Relaxed crystal structures

AgCoO2 (R-3m), relaxed in r2SCAN:
{"group": "R-3m", "cell": {"a": 2.86, "c": 18.423}, "sites": [["Ag", "3a", 0, 0, 0], ["Co", "3b", 0, 0, 0.5], ["O", "6c", 0, 0, 0.1148]]}

PdO (P42/mmc), no spin, relaxed in r2SCAN:
{"group": "P4_2/mmc", "cell": {"a": 3.054, "c": 5.365}, "sites": [["Pd", "2c", 0, 0.5, 0], ["O", "2e", 0, 0, 0.25]]}
